Relaxed surfaces of Hf3FeCo8 (R-3m)

Miller indices refer to the conventional cell with roughly a = 4.8 Å, c = 23.4 Å. A slab's termination, or an adsorbate's site, needn't be the most stable one. Unless it was free, the lattice is the bulk crystal's, which may come from another functional.

A (11-26) slab (40 Co, 5 Fe and 15 Hf atoms, net moment 63.5 μB), relaxed in r2SCAN:
60
Lattice="8.3974 0 0 2.7991 9.1519 0 0 0 25.2754" pbc="T T F"
Co 8.379 2.842 7.693
Hf 4.188 4.078 8.148
Co 6.3 2.368 8.483
Fe 1.421 4.59 8.478
Co 4.937 6.846 8.527
Co 2.068 2.32 8.592
Co 9.043 6.964 8.598
Hf 7.046 5.115 8.745
Co 5.729 9.016 8.705
Co 8.295 9.134 8.66
Hf 2.819 9.04 8.839
Co 4.175 1.719 9.542
Co 2.856 6.201 9.454
Hf 8.394 2.757 10.244
Fe 5.62 3.298 10.524
Co 4.943 5.568 10.478
Co 9.099 5.557 10.539
Co 2.138 0.961 10.593
Co 6.287 0.968 10.616
Co 4.243 7.805 10.662
Hf 7.073 7.812 10.686
Co 9.867 7.793 10.66
Hf 2.828 3.827 10.863
Co 7.027 4.942 11.565
Co 8.386 0.348 11.653
Hf 4.203 1.474 12.318
Fe 1.4 2.008 12.638
Co 4.893 4.301 12.596
Co 9.1 4.295 12.583
Hf 2.799 6.584 12.638
Co 5.574 6.605 12.572
Co 8.422 6.562 12.704
Co 4.895 8.872 12.692
Co 9.103 8.866 12.68
Hf 6.994 2.541 12.957
Co 2.811 3.668 13.623
Co 6.968 8.225 13.71
Hf 8.369 0.188 14.412
Co 4.129 5.374 14.615
Hf 6.923 5.355 14.589
Co 9.753 5.362 14.613
Co 4.91 3.047 14.659
Co 9.059 3.054 14.683
Co 4.897 7.61 14.737
Fe 5.576 0.717 14.751
Co 9.053 7.599 14.797
Hf 2.803 1.258 15.031
Co 7.022 2.296 15.733
Co 2.742 6.966 15.821
Hf 2.78 4.127 16.436
Hf 6.95 8.052 16.53
Co 5.701 4.033 16.615
Co 8.267 4.151 16.57
Co 0.731 1.695 16.684
Co 4.953 6.203 16.677
Co 9.059 6.321 16.749
Co 4.897 1.647 16.793
Fe 4.177 8.578 16.797
Hf 9.807 9.089 17.127
Co 2.818 1.173 17.582

A (01-12) slab (24 Co, 3 Fe and 9 Hf atoms, net moment 38 μB), relaxed in r2SCAN:
36
Lattice="4.8483 0 0 0 8.2515 0 0 0 25.5387" pbc="T T F"
Co 1.146 2.49 7.569
Co 3.702 2.49 7.569
Co 2.424 0.395 7.697
Hf 0 5.169 7.679
Co 2.424 6.405 8.145
Fe 2.424 4.116 8.724
Hf 0 8.21 8.948
Co 2.424 1.789 9.518
Hf 0 3.068 9.896
Co 1.195 5.688 10.089
Co 3.653 5.688 10.089
Co 2.424 7.745 10.255
Co 0 7.28 11.443
Co 1.216 1.124 11.472
Co 3.632 1.124 11.472
Hf 2.424 3.772 11.652
Co 0 4.996 12.085
Fe 0 2.701 12.769
Hf 2.424 6.827 12.769
Co 0 0.407 13.453
Hf 2.424 1.631 13.887
Co 1.216 4.279 14.067
Co 3.632 4.279 14.067
Co 0 6.375 14.095
Co 2.424 5.909 15.283
Co 1.195 7.966 15.45
Co 3.653 7.966 15.45
Hf 0 2.335 15.643
Co 2.424 3.614 16.021
Hf 0 5.444 16.591
Fe 2.424 1.287 16.814
Co 2.424 7.249 17.394
Co 2.424 5.008 17.842
Hf 0 0.234 17.86
Co 1.146 2.913 17.97
Co 3.702 2.913 17.97

A (01-18) slab (40 Co, 5 Fe and 15 Hf atoms, net moment 63.8 μB), relaxed in r2SCAN:
60
Lattice="4.8483 0 0 0 13.6241 0 0 0 26.1675" pbc="T T F"
Co 2.424 1.145 7.684
Co 0 11.125 7.731
Hf 0 5.006 7.955
Co 1.207 7.454 7.966
Co 3.641 7.454 7.966
Fe 2.424 3.418 8.213
Hf 0 1.849 8.546
Hf 2.424 10.105 8.623
Co 1.271 12.923 8.69
Co 3.577 12.923 8.69
Co 2.424 5.646 8.968
Co 0 9.1 9.012
Co 2.424 7.782 10.002
Co 0 11.287 9.982
Co 1.193 3.937 10.2
Co 3.655 3.937 10.2
Hf 2.424 1.458 10.336
Hf 0 6.729 10.613
Fe 0 13.564 10.687
Co 1.197 9.551 11.107
Co 3.652 9.551 11.107
Hf 2.424 12.084 11.058
Co 0 2.205 11.415
Co 2.424 5.597 11.452
Co 0 4.404 12.283
Co 2.424 7.796 12.334
Co 1.221 0.487 12.685
Co 3.627 0.487 12.685
Hf 0 11.614 12.844
Hf 2.424 3.272 13.084
Fe 2.424 10.084 13.084
Hf 0 8.555 13.323
Co 1.221 6.058 13.482
Co 3.627 6.058 13.482
Co 2.424 12.372 13.833
Co 0 2.141 13.884
Co 2.424 0.948 14.716
Co 0 4.34 14.753
Hf 2.424 8.085 15.109
Co 1.197 10.617 15.061
Co 3.652 10.617 15.061
Fe 0 6.604 15.48
Hf 0 13.439 15.554
Hf 2.424 5.086 15.832
Co 1.193 2.607 15.968
Co 3.655 2.607 15.968
Co 0 8.882 16.185
Co 2.424 12.386 16.165
Co 2.424 0.898 17.2
Co 0 11.069 17.155
Co 1.271 7.246 17.478
Co 3.577 7.246 17.478
Hf 2.424 10.064 17.545
Hf 0 4.696 17.622
Fe 2.424 3.127 17.954
Hf 0 1.538 18.213
Co 1.207 12.715 18.202
Co 3.641 12.715 18.202
Co 0 9.043 18.436
Co 2.424 5.399 18.483

A (02-21) slab (40 Co, 5 Fe and 15 Hf atoms, net moment 63.4 μB), relaxed in r2SCAN with the first 20 atoms held:
60
Lattice="4.8483 0 0 -2.4241 15.5874 0 0 0 25.1057" pbc="T T F"
Hf 0 15.21 10.636
Co 0 1.559 10.82
Co -1.204 9.354 10.806
Co 1.204 9.354 10.806
Hf 2.424 2.866 10.929
Co 2.424 7.352 11.333
Fe 2.424 11.219 11.682
Co 2.424 15.087 12.03
Hf 0 3.986 12.435
Co 2.424 5.292 12.543
Co -1.204 13.084 12.557
Co 1.204 13.084 12.557
Hf 0 7.228 12.727
Co 1.204 1.372 12.897
Co 3.644 1.372 12.897
Co 2.424 9.165 12.911
Hf 0 10.471 13.02
Co 0 14.957 13.424
Fe 2.424 3.237 13.773
Co 2.424 7.105 14.121
Fe 0 11.52 7.525
Co 0 15.354 8.133
Hf 2.424 4.306 8.248
Co 0 5.766 8.405
Co -1.229 13.329 8.4
Co 1.229 13.329 8.4
Co 1.229 1.775 8.7
Co 3.619 1.775 8.7
Co 0 9.468 8.664
Hf 2.424 10.844 8.803
Hf 2.424 7.585 8.863
Co 2.424 15.351 9.14
Fe 0 3.673 9.456
Co 0 7.467 10.014
Hf 0 11.948 10.351
Co 1.237 5.451 10.465
Co 3.611 5.451 10.465
Co 2.424 13.288 10.469
Hf 2.424 11.592 14.557
Co 0 12.871 14.617
Co 1.206 5.075 14.689
Co 3.643 5.075 14.689
Hf 2.424 14.861 14.728
Co 2.424 1.216 15.026
Co -1.243 9.009 14.991
Co 1.243 9.009 14.991
Hf 0 2.505 15.108
Co 0 7.035 15.4
Fe 0 10.76 16.006
Co 0 14.722 16.198
Hf 2.424 3.631 16.637
Hf 2.424 6.891 16.594
Co 0 5.061 16.724
Co -1.221 12.66 16.75
Co 1.221 12.66 16.75
Co 1.182 1.089 17.042
Co 3.667 1.089 17.042
Co 0 8.66 17.061
Hf 2.424 10.153 17.227
Co 2.424 14.625 17.281

A (11-26) slab (40 Co, 5 Fe and 15 Hf atoms, net moment 64 μB), relaxed in r2SCAN with the first 23 atoms held:
60
Lattice="8.3974 0 0 2.7991 9.1519 0 0 0 24.5858" pbc="T T F"
Hf 2.799 1.447 10.586
Co 5.598 1.449 10.588
Co 8.397 1.445 10.585
Co 4.903 3.734 10.596
Co 9.102 3.743 10.582
Fe 4.199 6.023 10.586
Co 3.494 8.311 10.577
Co 7.693 8.303 10.591
Hf 9.797 6.553 10.918
Co 6.988 3.096 11.617
Co 5.608 7.665 11.612
Hf 2.799 4.208 12.311
Co 1.4 0.165 12.644
Co 4.199 0.161 12.641
Hf 6.998 0.163 12.642
Co 4.903 2.459 12.638
Fe 8.397 4.739 12.642
Co 3.494 7.018 12.647
Co 7.693 7.027 12.633
Co 9.102 2.45 12.652
Hf 5.598 5.269 12.974
Co 2.79 1.812 13.673
Co 9.807 6.381 13.668
Co 2.693 1.121 7.54
Co 6.965 5.555 7.691
Hf 2.755 6.859 8.202
Co 0.741 0.395 8.511
Co 9.072 5.034 8.538
Co 4.9 5.092 8.518
Fe 8.383 7.31 8.533
Co 4.782 0.489 8.568
Co 1.444 2.723 8.614
Co 4.089 2.739 8.605
Hf 6.982 2.624 8.768
Hf 5.61 7.825 8.795
Co 2.772 4.461 9.549
Co 9.827 8.941 9.464
Hf 6.995 5.492 10.25
Hf 6.988 2.915 14.366
Co 2.765 8.11 14.625
Hf 5.591 8.086 14.57
Co 8.414 8.107 14.64
Co 0.723 1.203 14.747
Co 7.689 5.749 14.732
Co 3.501 5.75 14.72
Co 4.884 1.176 14.754
Fe 4.18 3.443 14.758
Hf 1.383 3.964 15.023
Co 6.97 0.584 15.826
Co 5.656 4.978 15.756
Hf 2.795 1.571 16.444
Hf 9.792 6.894 16.437
Co 4.358 6.778 16.588
Co 6.882 6.858 16.592
Co 3.29 4.41 16.722
Co 3.568 8.945 16.711
Co 7.662 9.039 16.726
Fe 8.398 2.188 16.783
Co 7.84 4.472 16.761
Hf 5.619 2.677 17.041

A (10-11) slab (48 Co, 6 Fe and 18 Hf atoms, net moment 77 μB), relaxed in r2SCAN:
72
Lattice="8.2515 0 0 2.8486 9.2686 0 0 0 27.3963" pbc="T T F"
Co 7.261 2.622 7.868
Co 8.778 7.637 7.881
Hf 5.129 0.931 8.042
Hf 2.908 9.234 7.997
Hf 6.713 5.558 8.104
Co 1.075 2.275 9.071
Co 4.099 5.084 9.115
Co 2.447 6.763 9.077
Co 4.736 7.391 9.13
Co 2.595 0.475 9.168
Co 3.366 2.763 9.17
Fe 5.662 3.322 9.425
Fe 7.026 7.973 9.434
Co 7.886 3.95 9.899
Co 8.56 6.197 9.906
Co 7.183 1.553 9.955
Co 9.318 8.562 9.957
Co 1.952 4.47 10.179
Co 3.388 9.069 10.45
Hf 4.506 1.139 11.011
Hf 5.923 5.775 11
Co 4.023 3.83 11.25
Co 5.47 8.444 11.282
Hf 1.467 2.115 11.697
Hf 2.866 6.651 11.687
Co 7.126 0.335 12.022
Co 8.573 4.966 11.974
Hf 6.617 3.038 12.202
Hf 8.054 7.657 12.214
Co 2.368 4.336 12.961
Co 3.806 8.977 12.965
Co 3.255 0.255 13.323
Co 3.963 2.602 13.309
Co 4.667 4.891 13.318
Co 5.396 7.225 13.333
Fe 5.55 0.83 13.698
Fe 6.974 5.465 13.698
Co 7.845 1.405 14.073
Co 8.553 3.704 14.063
Co 9.282 6.039 14.078
Co 9.985 8.327 14.087
Co 1.892 1.952 14.431
Co 3.33 6.593 14.435
Hf 5.894 3.272 15.182
Hf 7.331 7.892 15.194
Co 3.974 1.325 15.374
Co 5.375 5.963 15.422
Hf 2.831 4.278 15.709
Hf 4.23 8.814 15.699
Co 8.479 2.485 16.115
Co 9.926 7.099 16.146
Hf 6.594 0.522 16.385
Hf 8.026 5.154 16.397
Co 2.309 1.86 16.946
Co 3.745 6.459 17.217
Co 3.918 0.108 17.441
Co 4.631 2.367 17.44
Co 5.389 4.732 17.49
Co 6.062 6.979 17.498
Fe 6.923 2.956 17.962
Fe 8.287 7.608 17.971
Co 8.506 1.185 18.228
Co 10.583 8.166 18.227
Co 9.213 3.538 18.266
Co 3.25 4.166 18.32
Co 9.85 5.845 18.281
Co 4.623 8.654 18.325
Hf 7.236 5.371 19.292
Hf 5.971 0.73 19.354
Hf 2.789 1.695 19.399
Co 5.17 3.292 19.515
Co 6.687 8.307 19.528

A (11-20) slab (40 Co, 5 Fe and 15 Hf atoms, net moment 61.9 μB), relaxed in r2SCAN with the first 24 atoms held:
60
Lattice="8.2515 0 0 -2.8486 7.8995 0 0 0 25.9169" pbc="T T F"
Fe 4.126 0 11.144
Co 1.826 0.669 11.144
Co -0.473 1.317 11.144
Hf 3.764 2.845 11.144
Hf -1.424 3.95 11.144
Hf 1.638 5.054 11.144
Co 5.875 6.582 11.144
Co 3.576 7.231 11.144
Co 1.119 2.63 12.348
Co 4.284 5.269 12.348
Co 5.708 1.32 12.365
Co -0.305 6.58 12.365
Hf 0 0 13.569
Hf 3.063 1.104 13.569
Co 7.3 2.632 13.569
Co 5.001 3.281 13.569
Fe 2.701 3.95 13.569
Co 0.402 4.619 13.569
Co -1.897 5.267 13.569
Hf 2.34 6.795 13.569
Co 5.708 1.32 14.772
Co 1.119 2.63 14.789
Co 4.284 5.269 14.789
Co -0.305 6.58 14.772
Co 5.821 1.226 7.637
Co 1.01 2.416 7.636
Co 4.393 5.483 7.636
Co -0.418 6.673 7.637
Hf 3.116 1.161 8.647
Fe 2.701 3.95 8.624
Hf 2.286 6.738 8.647
Co 4.97 3.253 8.707
Co 0.432 4.646 8.707
Co -0.983 2.762 8.805
Co 6.386 5.137 8.805
Hf 0 0 8.93
Co 5.709 1.282 9.882
Co 1.157 2.623 9.912
Co 4.246 5.277 9.912
Co -0.306 6.617 9.882
Co 7.753 1.336 15.881
Hf -1.424 3.95 15.927
Co -2.35 6.563 15.881
Fe 4.126 0 16.018
Co 1.849 0.689 15.973
Hf 3.781 2.853 15.983
Hf 1.622 5.046 15.983
Co 3.554 7.211 15.973
Co 1.19 2.585 17.296
Co 4.213 5.315 17.296
Co 5.706 1.237 17.359
Co -0.303 6.663 17.359
Hf 0 0 17.967
Co -0.941 2.732 18.242
Co 6.344 5.167 18.242
Co 4.922 3.198 18.28
Co 0.481 4.702 18.28
Hf 3.047 1.143 18.372
Fe 2.701 3.95 18.423
Hf 2.356 6.756 18.372

A (20-25) slab (48 Co, 6 Fe and 18 Hf atoms, net moment 75.7 μB), relaxed in r2SCAN with the first 26 atoms held:
72
Lattice="4.8483 0 0 -2.4241 17.0288 0 0 0 25.9075" pbc="T T F"
Hf 0 6.409 10.752
Hf 2.424 1.725 11.328
Hf 2.424 14.071 11.904
Co 0 10.525 11.967
Co -1.204 8.469 12.131
Co 1.204 8.469 12.131
Co 2.424 16.977 12.118
Fe 2.424 6.414 12.285
Co 1.204 4.359 12.438
Co 3.644 4.359 12.438
Co 0 12.88 12.451
Co 0 2.303 12.603
Hf 0 15.786 12.666
Hf 2.424 11.103 13.242
Hf 0 6.419 13.818
Co 2.424 2.874 13.881
Co 1.22 0.817 14.045
Co 3.628 0.817 14.045
Co 0 9.325 14.032
Fe 2.424 15.791 14.199
Co 2.424 5.228 14.365
Co -1.204 13.736 14.352
Co 1.204 13.736 14.352
Co 0 11.68 14.517
Hf 2.424 8.134 14.58
Hf 0 3.451 15.156
Hf 0 0.101 7.964
Hf 0 12.229 8.098
Co 0 15.198 8.235
Co 2.424 9.043 8.331
Fe 0 4.666 8.353
Co 1.212 6.794 8.434
Co 3.636 6.794 8.434
Co 1.248 2.557 8.642
Co 3.601 2.557 8.642
Co 2.424 11.309 8.623
Hf 2.424 14.051 8.798
Co 2.424 0.505 8.872
Hf 0 9.42 9.581
Hf 2.424 4.719 9.777
Co 0 1.279 10.224
Co 2.424 7.668 10.208
Co -1.242 16.092 10.244
Co 1.242 16.092 10.244
Fe 0 14.061 10.292
Co 0 3.591 10.499
Co -1.218 12.026 10.512
Co 1.218 12.026 10.512
Co 2.424 10.025 10.813
Co 2.424 12.191 15.667
Hf 0 15.828 15.729
Co 2.424 1.643 15.97
Co -1.223 10.194 15.962
Co 1.223 10.194 15.962
Fe 0 8.156 16.16
Co 1.228 6.138 16.252
Co 3.62 6.138 16.252
Co 2.424 14.546 16.269
Co 2.424 4.048 16.469
Hf 0 0.455 16.672
Hf 0 12.799 16.904
Co 0 4.652 17.547
Hf 2.424 8.166 17.672
Co 1.169 2.587 17.81
Co 3.68 2.587 17.81
Co 2.424 10.885 17.861
Co -1.215 15.415 18.046
Co 1.215 15.415 18.046
Fe 2.424 0.487 18.103
Co 2.424 13.164 18.143
Co 0 7.192 18.212
Hf 0 9.981 18.396

A (10-11) slab (24 Co, 3 Fe and 9 Hf atoms, net moment 38.2 μB), relaxed in r2SCAN with the first 14 atoms held:
36
Lattice="4.8483 0 0 -2.4241 7.8874 0 0 0 27.0606" pbc="T T F"
Co 0 2.661 11.296
Hf 2.424 0.745 11.632
Co 2.424 6.717 11.968
Hf 0 5.428 12.21
Co 0 0.996 13.009
Co 1.204 3.031 13.348
Co 3.644 3.031 13.348
Fe 2.424 5.061 13.698
Co -1.204 7.092 14.048
Co 1.204 7.092 14.048
Co 2.424 1.239 14.387
Hf 0 4.694 15.186
Co 2.424 3.406 15.428
Hf 0 1.49 15.764
Co 0 6.068 7.874
Hf 0 0.037 7.972
Hf 2.424 4.615 8.053
Co 2.424 0.262 9.005
Co 1.229 2.304 9.152
Co 3.619 2.304 9.152
Fe 0 4.329 9.415
Co -1.251 6.322 9.927
Co 1.251 6.322 9.927
Co 0 0.532 10.39
Hf 2.424 3.93 11.011
Co 0 7.441 16.096
Hf 2.424 6.178 16.353
Co 2.424 1.697 17.207
Co 1.249 3.76 17.519
Co 3.599 3.76 17.519
Fe 0 5.771 17.903
Co -1.218 7.749 18.226
Co 1.218 7.749 18.226
Co 0 1.904 18.33
Hf 2.424 5.521 19.28
Co 0 4.099 19.497

A (0001) slab (16 Co, 2 Fe and 6 Hf atoms, net moment 25.1 μB), relaxed in r2SCAN with the first 11 atoms held:
24
Lattice="4.8483 0 0 -2.4241 4.1987 0 0 0 28.5819" pbc="T T F"
Co 1.204 0.695 11.372
Co 3.644 0.695 11.372
Co 2.424 2.809 11.372
Co 0 0 13.315
Co 2.424 1.4 13.32
Hf 0 2.799 13.317
Co 1.22 0.705 15.262
Co 3.628 0.705 15.262
Co 2.424 2.79 15.262
Hf 0 2.799 16.573
Fe 0 0 17.198
Co -1.201 2.106 7.564
Co 1.201 2.106 7.564
Co 0 4.186 7.564
Hf 0 0 8.747
Fe 2.424 1.4 9.461
Hf 0 2.799 10.061
Hf 2.424 1.4 17.762
Co 0 1.406 19.19
Co -1.206 3.496 19.19
Co 1.206 3.496 19.19
Hf 2.424 1.4 20.829
Co 0 0 21.12
Co 0 2.799 21.106

A (10-17) slab (32 Co, 4 Fe and 12 Hf atoms, net moment 51.6 μB), relaxed in r2SCAN with the first 20 atoms held:
48
Lattice="4.8483 0 0 -2.4241 12.4993 0 0 0 24.7863" pbc="T T F"
Hf 0 0 10.331
Hf 2.424 5.313 10.387
Co -1.204 9.65 10.555
Co 1.204 9.65 10.555
Co 2.424 1.098 11.198
Co 0 4.506 11.42
Fe 2.424 7.895 11.635
Co 0 11.284 11.85
Co 0 2.192 12.071
Co 1.204 6.141 12.715
Co 3.644 6.141 12.715
Hf 2.424 3.291 12.939
Hf 2.424 10.477 12.883
Hf 0 8.604 12.994
Co 1.204 0.441 13.162
Co 3.644 0.441 13.162
Co 0 4.389 13.806
Co 2.424 7.797 14.028
Fe 0 11.186 14.242
Co 0 2.076 14.457
Co -1.165 11.938 7.537
Co 1.165 11.938 7.537
Hf 0 1.824 7.824
Hf 2.424 3.871 7.766
Co -1.181 6.404 8.118
Co 1.181 6.404 8.118
Hf 0 9.333 8.085
Co 2.424 1.313 8.616
Co 2.424 10.407 8.67
Fe 0 4.513 8.893
Co 2.424 8.036 9.14
Co 0 11.511 9.531
Co 1.227 2.828 10.063
Co 3.622 2.828 10.063
Hf 0 7.149 10.311
Co 2.424 5.389 14.643
Co -1.217 9.415 15.334
Co 1.217 9.415 15.334
Hf 0 6.445 15.427
Hf 2.424 1.316 15.528
Hf 2.424 11.887 15.597
Co 1.203 3.727 15.821
Co 3.645 3.727 15.821
Co 2.424 7.563 16.358
Co 0 11.101 16.555
Fe 0 1.978 16.824
Co 2.424 5.354 16.969
Co 0 8.503 17.081

A (10-14) slab (32 Co, 4 Fe and 12 Hf atoms, net moment 51.1 μB), relaxed in r2SCAN with the first 17 atoms held:
48
Lattice="4.8483 0 0 0 9.5704 0 0 0 28.0528" pbc="T T F"
Hf 2.424 9.132 11.68
Co 2.424 3.838 12.047
Co 2.424 6.241 12.051
Co 1.22 1.856 12.62
Co 3.628 1.856 12.62
Hf 0 4.658 13.181
Fe 0 9.444 13.181
Co 1.22 7.461 13.742
Co 3.628 7.461 13.742
Co 2.424 3.075 14.311
Co 2.424 5.479 14.315
Hf 2.424 0.185 14.682
Hf 0 2.018 15.085
Co 0 6.294 15.453
Co 0 8.697 15.456
Co 1.204 4.312 16.025
Co 3.644 4.312 16.025
Co 2.424 7.567 7.526
Co 2.424 0.844 7.772
Hf 2.424 4.623 7.929
Hf 0 6.629 8.268
Co 0 1.528 8.619
Co 0 3.849 8.593
Co 1.213 8.99 9.141
Co 3.635 8.99 9.141
Fe 2.424 6.967 9.739
Hf 2.424 2.222 9.959
Co 1.193 4.984 10.307
Co 3.655 4.984 10.307
Co 0 0.624 10.867
Co 0 3.078 11.002
Hf 0 7.303 11.243
Hf 2.424 7.012 16.519
Fe 2.424 2.341 16.604
Co 1.195 0.34 17.096
Co 3.653 0.34 17.096
Co 0 7.816 17.653
Co 0 5.473 17.772
Hf 0 2.692 18.081
Co 2.424 8.648 18.641
Hf 2.424 4.502 18.725
Co 2.424 1.471 18.894
Co 1.237 6.815 19.423
Co 3.611 6.815 19.423
Hf 0 9.496 19.567
Fe 0 4.813 20.093
Co 1.198 2.706 20.373
Co 3.65 2.706 20.373
